Relaxed structures: Cmcm TiSi2(010) on Fm-3m SrS(100)

13 cells of TiSi2(010) on 9 of SrS(100), with [203] along [011]; the film is strained by +0.6% and −0.5% in the plane and +0.0% along its normal. The learned potential PET-MAD placed the film on the substrate, for up to three pairs of terminations. DFT then relaxed up to 6 Å on each side of the interface, with the rest of the substrate held and the rest of the film rigid, and the same atoms of each slab alone.

The interface (54 S, 104 Si, 54 Sr and 52 Ti atoms), relaxed in r2SCAN+rVV10:
264
Lattice="12.7808 0 0 0 12.7808 0 0 0 43.2" pbc="T T F"
S 0.004 0.003 6.847
S 4.264 0.003 6.847
S 8.524 0.003 6.847
S 0.004 4.264 6.847
S 4.264 4.264 6.847
S 8.524 4.264 6.847
S 0.004 8.524 6.847
S 4.264 8.524 6.847
S 8.524 8.524 6.847
Sr 2.134 2.133 6.893
Sr 6.394 2.133 6.893
Sr 10.654 2.133 6.893
Sr 2.134 6.393 6.893
Sr 6.394 6.393 6.893
Sr 10.654 6.393 6.893
Sr 2.134 10.653 6.893
Sr 6.394 10.653 6.893
Sr 10.654 10.653 6.893
Sr 0.005 0.004 9.835
Sr 4.265 0.004 9.835
Sr 8.525 0.004 9.835
Sr 0.005 4.264 9.835
Sr 4.265 4.264 9.835
Sr 8.525 4.264 9.835
Sr 0.005 8.524 9.835
Sr 4.265 8.524 9.835
Sr 8.525 8.524 9.835
S 2.133 2.134 9.851
S 6.393 2.134 9.851
S 10.654 2.134 9.851
S 2.133 6.395 9.851
S 6.393 6.395 9.851
S 10.654 6.395 9.851
S 2.133 10.655 9.851
S 6.393 10.655 9.851
S 10.654 10.655 9.851
S 0 0 12.857
S 4.26 0 12.857
S 8.521 0 12.857
Sr 2.13 2.13 12.857
Sr 6.39 2.13 12.857
Sr 10.651 2.13 12.857
S 0 4.26 12.857
S 4.26 4.26 12.857
S 8.521 4.26 12.857
Sr 2.13 6.39 12.857
Sr 6.39 6.39 12.857
Sr 10.651 6.39 12.857
S 0 8.521 12.857
S 4.26 8.521 12.857
S 8.521 8.521 12.857
Sr 2.13 10.651 12.857
Sr 6.39 10.651 12.857
Sr 10.651 10.651 12.857
Sr 0 0 15.87
Sr 4.26 0 15.87
Sr 8.521 0 15.87
S 2.13 2.13 15.87
S 6.39 2.13 15.87
S 10.651 2.13 15.87
Sr 0 4.26 15.87
Sr 4.26 4.26 15.87
Sr 8.521 4.26 15.87
S 2.13 6.39 15.87
S 6.39 6.39 15.87
S 10.651 6.39 15.87
Sr 0 8.521 15.87
Sr 4.26 8.521 15.87
Sr 8.521 8.521 15.87
S 2.13 10.651 15.87
S 6.39 10.651 15.87
S 10.651 10.651 15.87
Sr 6.388 6.393 18.824
S 4.248 0.002 18.861
S 8.53 0.002 18.861
S 12.777 0.002 18.858
Sr 2.133 2.127 18.874
Sr 6.387 2.115 18.86
Sr 10.648 2.126 18.874
S -0.001 4.262 18.887
S 4.276 4.298 18.898
S 8.502 4.293 18.902
Sr 2.116 6.393 18.903
Sr 10.658 6.389 18.906
S 4.272 8.488 18.897
S 8.501 8.485 18.9
S 12.775 8.519 18.884
Sr 2.129 10.658 18.867
Sr 6.388 10.666 18.86
Sr 10.642 10.654 18.872
S 6.385 2.151 21.741
S 6.387 10.63 21.736
S 2.133 2.13 21.825
S 10.67 2.109 21.829
S 2.103 10.676 21.803
S 10.637 10.655 21.82
Sr 8.499 0.012 21.921
Sr 0.012 4.242 21.92
Sr 4.198 4.184 21.897
Sr 8.565 4.157 21.904
S 2.132 6.406 21.907
S 10.633 6.377 21.91
Sr 12.761 8.547 21.911
Sr 4.201 8.628 21.898
Sr 8.572 8.601 21.909
Sr 4.27 12.768 21.928
Sr 12.779 12.779 21.854
S 6.372 6.399 22.282
Si 6.361 6.46 24.505
Si 2.405 0.515 25.019
Si 9.728 2.035 25.044
Si 1.426 5.383 25.034
Si 11.288 7.536 25.038
Si 2.968 10.879 25.048
Si 10.301 12.381 25.01
Si 12.753 0.061 25.116
Si 4.897 1.047 25.056
Si 7.323 1.562 25.058
Si 12.278 2.579 25.1
Si 1.866 3.021 25.075
Si 4.42 3.523 25.104
Si 6.85 3.982 25.134
Si 9.282 4.429 25.089
Si 11.841 4.947 25.129
Si 3.981 5.948 25.097
Si 8.723 6.972 25.103
Si 0.878 7.97 25.135
Si 3.419 8.476 25.074
Si 5.871 8.918 25.122
Si 8.292 9.391 25.114
Si 10.843 9.9 25.063
Si 0.442 10.347 25.096
Si 5.39 11.353 25.053
Si 7.815 11.861 25.067
Ti 10.285 5.974 27.028
Ti 2.429 6.94 27.035
Ti 6.354 0.067 27.145
Ti 11.267 1.064 27.104
Ti 3.394 2.032 27.09
Ti 9.315 10.883 27.1
Ti 1.441 11.851 27.126
Ti 8.31 3.031 27.178
Ti 0.449 3.994 27.218
Ti 5.356 4.949 27.165
Ti 7.361 7.968 27.179
Ti 12.265 8.922 27.213
Ti 4.401 9.881 27.165
Si 8.816 0.567 27.585
Si 0.946 1.537 27.631
Si 5.853 2.513 27.65
Si 10.771 3.515 27.639
Si 2.904 4.481 27.647
Si 7.824 5.491 27.622
Si 12.747 6.458 27.631
Si 4.891 7.423 27.616
Si 9.812 8.436 27.648
Si 1.942 9.4 27.637
Si 11.762 11.378 27.626
Si 3.893 12.346 27.582
Si 6.857 10.403 27.652
Si 2.431 0.555 29.245
Si 10.282 12.361 29.243
Si 7.35 1.538 29.259
Si 12.251 2.517 29.257
Si 4.38 3.493 29.275
Si 9.301 4.499 29.258
Si 1.437 5.48 29.273
Si 6.355 6.457 29.27
Si 11.275 7.435 29.274
Si 3.412 8.415 29.254
Si 8.333 9.424 29.276
Si 0.46 10.397 29.255
Si 5.36 11.377 29.259
Ti 12.746 0.067 29.862
Ti 4.881 1.05 29.862
Ti 9.797 2.033 29.862
Ti 1.932 3.016 29.862
Ti 6.848 4 29.862
Ti 11.763 4.983 29.862
Ti 3.898 5.966 29.862
Ti 8.814 6.949 29.862
Ti 0.949 7.932 29.862
Ti 5.864 8.915 29.862
Ti 10.78 9.898 29.862
Ti 2.915 10.882 29.862
Ti 7.831 11.865 29.862
Si 6.358 0.067 31.845
Si 8.813 0.561 31.848
Si 11.273 1.05 31.845
Si 0.948 1.544 31.848
Si 3.408 2.033 31.845
Si 5.864 2.527 31.848
Si 8.324 3.016 31.845
Si 10.78 3.51 31.848
Si 0.459 3.999 31.845
Si 2.915 4.494 31.848
Si 5.375 4.982 31.845
Si 7.83 5.477 31.848
Si 10.29 5.966 31.845
Si 12.746 6.46 31.848
Si 2.425 6.949 31.845
Si 4.881 7.443 31.848
Si 7.341 7.932 31.845
Si 9.797 8.426 31.848
Si 12.256 8.915 31.845
Si 1.931 9.409 31.848
Si 4.391 9.898 31.845
Si 6.847 10.392 31.848
Si 9.307 10.881 31.845
Si 11.763 11.376 31.848
Si 1.442 11.864 31.845
Si 3.898 12.359 31.848
Ti 2.42 0.557 33.802
Ti 7.336 1.54 33.802
Ti 12.252 2.523 33.802
Ti 4.387 3.506 33.802
Ti 9.302 4.489 33.802
Ti 1.437 5.473 33.802
Ti 6.353 6.456 33.802
Ti 11.269 7.439 33.802
Ti 3.404 8.422 33.802
Ti 8.319 9.405 33.802
Ti 0.454 10.388 33.802
Ti 5.37 11.371 33.802
Ti 10.286 12.354 33.802
Si 12.745 0.065 34.471
Si 4.879 1.048 34.471
Si 9.795 2.031 34.471
Si 1.93 3.014 34.471
Si 6.846 3.997 34.471
Si 11.761 4.98 34.471
Si 3.896 5.963 34.471
Si 8.812 6.947 34.471
Si 0.947 7.93 34.471
Si 5.863 8.913 34.471
Si 10.778 9.896 34.471
Si 2.913 10.879 34.471
Si 7.829 11.862 34.471
Si 6.35 0.065 36.206
Si 11.266 1.048 36.206
Si 3.401 2.031 36.206
Si 8.316 3.014 36.206
Si 0.451 3.997 36.206
Si 5.367 4.98 36.206
Si 10.283 5.964 36.206
Si 2.418 6.947 36.206
Si 7.333 7.93 36.206
Si 12.249 8.913 36.206
Si 4.384 9.896 36.206
Si 9.3 10.879 36.206
Si 1.435 11.862 36.206
Ti 8.81 0.556 36.377
Ti 0.945 1.539 36.377
Ti 5.861 2.522 36.377
Ti 10.777 3.506 36.377
Ti 2.911 4.489 36.377
Ti 7.827 5.472 36.377
Ti 12.743 6.455 36.377
Ti 4.878 7.438 36.377
Ti 9.793 8.421 36.377
Ti 1.928 9.405 36.377
Ti 6.844 10.388 36.377
Ti 11.76 11.371 36.377
Ti 3.895 12.354 36.377

The strained slab of Cmcm TiSi2(010) alone (104 Si and 52 Ti atoms), relaxed in r2SCAN+rVV10:
156
Lattice="12.7808 0 0 0 12.7808 0 0 0 25.6" pbc="T T F"
Si 12.741 0.067 7.116
Si 2.418 0.559 7.071
Si 4.876 1.05 7.116
Si 7.334 1.543 7.071
Si 9.792 2.034 7.117
Si 12.249 2.526 7.071
Si 1.926 3.017 7.116
Si 4.385 3.509 7.071
Si 6.843 4 7.116
Si 9.301 4.492 7.071
Si 11.757 4.983 7.116
Si 1.434 5.476 7.071
Si 3.893 5.967 7.116
Si 6.351 6.458 7.071
Si 8.809 6.949 7.116
Si 11.267 7.441 7.071
Si 0.943 7.934 7.116
Si 3.401 8.425 7.071
Si 5.859 8.916 7.116
Si 8.317 9.408 7.071
Si 10.775 9.9 7.116
Si 0.452 10.391 7.071
Si 2.909 10.882 7.116
Si 5.367 11.374 7.071
Si 7.825 11.866 7.116
Si 10.283 12.357 7.071
Ti 6.351 0.068 9.2
Ti 11.266 1.051 9.2
Ti 3.401 2.034 9.201
Ti 8.317 3.017 9.201
Ti 0.452 4 9.2
Ti 5.367 4.984 9.2
Ti 10.283 5.967 9.2
Ti 2.418 6.95 9.201
Ti 7.334 7.933 9.2
Ti 12.249 8.916 9.201
Ti 4.384 9.899 9.201
Ti 9.3 10.882 9.201
Ti 1.435 11.866 9.201
Si 8.808 0.559 9.646
Si 0.943 1.543 9.646
Si 5.859 2.526 9.646
Si 10.775 3.509 9.646
Si 2.909 4.492 9.646
Si 7.825 5.475 9.646
Si 12.741 6.458 9.646
Si 4.876 7.441 9.646
Si 9.792 8.425 9.646
Si 1.926 9.408 9.646
Si 6.842 10.391 9.646
Si 11.758 11.374 9.646
Si 3.893 12.357 9.646
Si 2.418 0.559 11.294
Si 7.334 1.542 11.294
Si 12.25 2.526 11.294
Si 4.384 3.509 11.294
Si 9.3 4.492 11.294
Si 1.435 5.475 11.294
Si 6.351 6.458 11.294
Si 11.267 7.441 11.294
Si 3.401 8.424 11.294
Si 8.317 9.408 11.294
Si 0.452 10.391 11.294
Si 5.368 11.374 11.294
Si 10.283 12.357 11.294
Ti 12.741 0.068 11.915
Ti 4.876 1.051 11.915
Ti 9.792 2.034 11.915
Ti 1.927 3.017 11.915
Ti 6.842 4 11.915
Ti 11.758 4.984 11.915
Ti 3.893 5.967 11.915
Ti 8.809 6.95 11.915
Ti 0.943 7.933 11.915
Ti 5.859 8.916 11.915
Ti 10.775 9.899 11.915
Ti 2.91 10.882 11.915
Ti 7.825 11.866 11.915
Si 6.352 0.068 13.897
Si 8.808 0.562 13.9
Si 11.268 1.051 13.897
Si 0.943 1.545 13.9
Si 3.403 2.034 13.897
Si 5.859 2.528 13.9
Si 8.319 3.017 13.897
Si 10.774 3.511 13.9
Si 0.454 4 13.897
Si 2.909 4.494 13.9
Si 5.369 4.983 13.897
Si 7.825 5.477 13.9
Si 10.285 5.966 13.897
Si 12.741 6.461 13.9
Si 2.42 6.949 13.897
Si 4.876 7.444 13.9
Si 7.335 7.933 13.897
Si 9.791 8.427 13.9
Si 12.251 8.916 13.897
Si 1.926 9.41 13.9
Si 4.386 9.899 13.897
Si 6.842 10.393 13.9
Si 9.302 10.882 13.897
Si 11.758 11.376 13.9
Si 1.437 11.865 13.897
Si 3.892 12.359 13.9
Ti 2.415 0.558 15.854
Ti 7.331 1.541 15.854
Ti 12.246 2.524 15.854
Ti 4.381 3.507 15.854
Ti 9.297 4.49 15.854
Ti 1.432 5.473 15.854
Ti 6.348 6.456 15.854
Ti 11.263 7.44 15.854
Ti 3.398 8.423 15.854
Ti 8.314 9.406 15.854
Ti 0.449 10.389 15.854
Ti 5.365 11.372 15.854
Ti 10.28 12.355 15.854
Si 12.739 0.065 16.523
Si 4.874 1.049 16.523
Si 9.79 2.032 16.523
Si 1.925 3.015 16.523
Si 6.84 3.998 16.523
Si 11.756 4.981 16.523
Si 3.891 5.964 16.523
Si 8.807 6.947 16.523
Si 0.942 7.931 16.523
Si 5.857 8.914 16.523
Si 10.773 9.897 16.523
Si 2.908 10.88 16.523
Si 7.824 11.863 16.523
Si 6.345 0.066 18.259
Si 11.261 1.049 18.259
Si 3.396 2.032 18.259
Si 8.311 3.015 18.259
Si 0.446 3.998 18.259
Si 5.362 4.981 18.259
Si 10.277 5.964 18.259
Si 2.412 6.948 18.259
Si 7.328 7.931 18.259
Si 12.244 8.914 18.259
Si 4.379 9.897 18.259
Si 9.294 10.88 18.259
Si 1.429 11.863 18.259
Ti 8.805 0.557 18.429
Ti 0.94 1.54 18.429
Ti 5.856 2.523 18.429
Ti 10.771 3.507 18.429
Ti 2.906 4.49 18.429
Ti 7.822 5.473 18.429
Ti 12.737 6.456 18.429
Ti 4.872 7.439 18.429
Ti 9.788 8.422 18.429
Ti 1.923 9.405 18.429
Ti 6.839 10.388 18.429
Ti 11.754 11.372 18.429
Ti 3.889 12.355 18.429
